Relaxed crystal structures

LaScCu4Si4 (P4/mmm), no spin, relaxed in r2SCAN:
{"group": "P4/mmm", "cell": {"a": 4.003, "c": 9.876}, "sites": [["Sc", "1a", 0, 0, 0], ["La", "1d", 0.5, 0.5, 0.5], ["Cu", "4i", 0, 0.5, 0.241], ["Si", "2h", 0.5, 0.5, 0.1161], ["Si", "2g", 0, 0, 0.3755]]}

ScCuAuSi2 (I-4m2), no spin, relaxed in r2SCAN:
{"group": "I-4m2", "cell": {"a": 3.935, "c": 10.307}, "sites": [["Sc", "2a", 0, 0, 0], ["Cu", "2c", 0, 0.5, 0.25], ["Au", "2d", 0, 0.5, 0.75], ["Si", "4e", 0, 0, 0.3909]]}

ScMgCu4Si4 (P4/mmm), no spin, relaxed in r2SCAN:
{"group": "P4/mmm", "cell": {"a": 3.825, "c": 10.027}, "sites": [["Sc", "1a", 0, 0, 0], ["Mg", "1d", 0.5, 0.5, 0.5], ["Cu", "4i", 0, 0.5, 0.2501], ["Si", "2h", 0.5, 0.5, 0.1131], ["Si", "2g", 0, 0, 0.386]]}

ScPdCuSi2 (I-4m2), relaxed in r2SCAN:
{"group": "I-4m2", "cell": {"a": 3.876, "c": 10.162}, "sites": [["Sc", "2a", 0, 0, 0], ["Cu", "2c", 0, 0.5, 0.25], ["Pd", "2d", 0, 0.5, 0.75], ["Si", "4e", 0, 0, 0.3885]]}

LiScPdSi2 (I-4m2), no spin, relaxed in r2SCAN:
{"group": "I-4m2", "cell": {"a": 3.8, "c": 10.694}, "sites": [["Sc", "2a", 0, 0, 0], ["Li", "2c", 0, 0.5, 0.25], ["Pd", "2d", 0, 0.5, 0.75], ["Si", "4e", 0, 0, 0.3942]]}

LiScAuSi2 (I-4m2), relaxed in r2SCAN:
{"group": "I-4m2", "cell": {"a": 3.888, "c": 10.658}, "sites": [["Sc", "2a", 0, 0, 0], ["Li", "2c", 0, 0.5, 0.25], ["Au", "2d", 0, 0.5, 0.75], ["Si", "4e", 0, 0, 0.3947]]}

LiScAgSi2 (I-4m2), relaxed in r2SCAN:
{"group": "I-4m2", "cell": {"a": 3.868, "c": 10.988}, "sites": [["Sc", "2a", 0, 0, 0], ["Li", "2c", 0, 0.5, 0.25], ["Ag", "2d", 0, 0.5, 0.75], ["Si", "4e", 0, 0, 0.3977]]}
